Relaxed structures: Ia-3 Lu2O3(100) on P21/c TaON(100)

1 cell of Lu2O3(100) on 4 of TaON(100), with [010] along [010]; the film is strained by +1.1% and −1.7% in the plane and +0.4% along its normal. The learned potential PET-MAD placed the film on the substrate, for up to three pairs of terminations. DFT then relaxed up to 6 Å on each side of the interface, with the rest of the substrate held and the rest of the film rigid, and the same atoms of each slab alone.

The strained slab of Ia-3 Lu2O3(100) alone (64 Lu and 96 O atoms), relaxed in r2SCAN+rVV10:
160
Lattice="10.0627 0 0 0 10.3478 0 0 0 35.84" pbc="T T F"
O 1.372 7.6 6.622
Lu 0.166 6.478 7.82
Lu 0.309 1.199 7.858
Lu 7.535 3.453 8.149
Lu 2.64 8.386 8.063
O 9.37 4.591 8.486
O 0.971 9.927 8.748
O 6.12 2.142 8.778
O 4.106 7.069 8.805
O 1.573 2.306 8.871
O 8.849 7.421 8.915
O 8.849 1.943 8.983
O 6.813 9.403 9.015
O 3.7 9.829 9.245
O 6.581 4.719 9.353
O 1.426 7.184 9.359
Lu 5.247 8.555 9.984
Lu 7.239 0.69 10.051
Lu 2.397 0.738 10.225
Lu 0.166 3.432 10.204
Lu 7.956 6.065 10.244
Lu 10.051 8.631 10.235
Lu 5.28 3.3 10.313
Lu 3.02 6.149 10.331
O 3.849 1.945 11.239
O 1.432 4.86 11.171
O 8.846 10.122 11.231
O 6.45 7.104 11.252
O 8.772 4.428 11.504
O 4.18 4.747 11.548
O 1.08 2.09 11.642
O 6.598 2.378 11.582
O 3.71 7.569 11.616
O 1.518 9.607 11.555
O 6.054 9.931 11.63
O 9.178 7.273 11.704
Lu 2.632 3.406 12.427
Lu 7.604 8.638 12.421
Lu 0.102 0.503 12.769
Lu 5.16 1.136 12.787
Lu 0.114 5.675 12.774
Lu 5.157 6.358 12.785
Lu 7.673 3.416 13.125
Lu 2.622 8.61 13.126
O 9.213 2.081 13.902
O 6.099 4.767 13.902
O 1.077 7.255 13.899
O 4.173 9.94 13.9
O 3.689 2.394 14.011
O 1.562 4.457 14.011
O 6.587 7.589 14.008
O 8.727 9.606 14.007
O 6.452 1.961 14.345
O 8.863 4.886 14.346
O 3.846 7.134 14.344
O 1.406 10.067 14.344
Lu 2.959 0.829 15.35
Lu 7.992 0.828 15.348
Lu 0.112 3.423 15.347
Lu 5.141 3.424 15.349
Lu 2.294 6.021 15.349
Lu 7.324 6.021 15.348
Lu 0.111 8.598 15.35
Lu 5.142 8.6 15.349
O 1.424 1.962 16.354
O 3.83 4.888 16.355
O 8.878 7.13 16.354
O 6.438 10.068 16.353
O 8.725 2.392 16.686
O 6.592 4.454 16.685
O 1.555 7.588 16.691
O 3.696 9.608 16.69
O 4.182 2.08 16.795
O 1.067 4.765 16.796
O 6.109 7.256 16.797
O 9.206 9.94 16.797
Lu 2.627 3.423 17.571
Lu 7.656 8.6 17.58
Lu 5.137 0.502 17.923
Lu 0.114 1.173 17.917
Lu 5.137 5.676 17.918
Lu 0.113 6.346 17.923
Lu 7.657 3.425 18.26
Lu 2.627 8.598 18.269
O 6.108 2.082 19.042
O 9.205 4.766 19.043
O 4.181 7.255 19.045
O 1.067 9.941 19.045
O 1.555 2.415 19.151
O 3.696 4.432 19.15
O 8.72 7.568 19.154
O 6.594 9.631 19.154
O 8.878 1.96 19.487
O 6.437 4.893 19.487
O 1.421 7.135 19.488
O 3.832 10.06 19.489
Lu 2.293 0.847 20.491
Lu 7.325 0.847 20.492
Lu 0.111 3.426 20.492
Lu 5.142 3.424 20.493
Lu 2.961 6.002 20.491
Lu 7.99 6.002 20.493
Lu 0.11 8.597 20.492
Lu 5.143 8.597 20.49
O 3.847 1.956 21.497
O 1.406 4.894 21.496
O 6.455 7.136 21.497
O 8.862 10.062 21.498
O 6.587 2.414 21.834
O 8.727 4.435 21.833
O 3.693 7.566 21.829
O 1.561 9.628 21.828
O 1.078 2.082 21.94
O 4.174 4.766 21.94
O 9.214 7.254 21.938
O 6.099 9.939 21.939
Lu 2.631 3.414 22.745
Lu 7.639 8.602 22.746
Lu 0.084 0.545 23.078
Lu 5.144 1.159 23.101
Lu 0.097 5.673 23.077
Lu 5.146 6.337 23.098
Lu 7.711 3.384 23.444
Lu 2.624 8.617 23.424
O 9.272 2.101 24.249
O 6.119 4.734 24.185
O 4.182 9.92 24.227
O 3.721 2.405 24.325
O 1.553 4.463 24.261
O 1.07 7.28 24.31
O 8.708 9.642 24.295
O 6.555 7.584 24.372
O 6.476 1.873 24.643
O 8.858 4.941 24.613
O 1.401 10.084 24.623
O 3.82 7.155 24.703
Lu 2.221 5.893 25.568
Lu 10.041 8.717 25.576
Lu 2.828 0.935 25.684
Lu 5.278 3.37 25.682
Lu 7.358 5.964 25.69
Lu 5.075 8.583 25.706
Lu 8.085 0.989 25.873
Lu 10.052 3.489 25.923
O 3.824 4.85 26.54
O 8.791 7.275 26.566
O 1.508 2.182 26.672
O 8.47 2.652 26.899
O 6.485 4.566 27.018
O 3.65 9.687 27.04
O 6.469 10.096 27
O 1.123 4.976 27.098
O 9.232 9.891 27.123
O 4.251 2.09 27.163
O 5.99 7.382 27.375
Lu 7.798 8.568 27.773
Lu 2.593 3.65 27.857
Lu 4.894 0.469 28.104
Lu 5.085 5.528 28.104
O 3.873 4.412 29.312
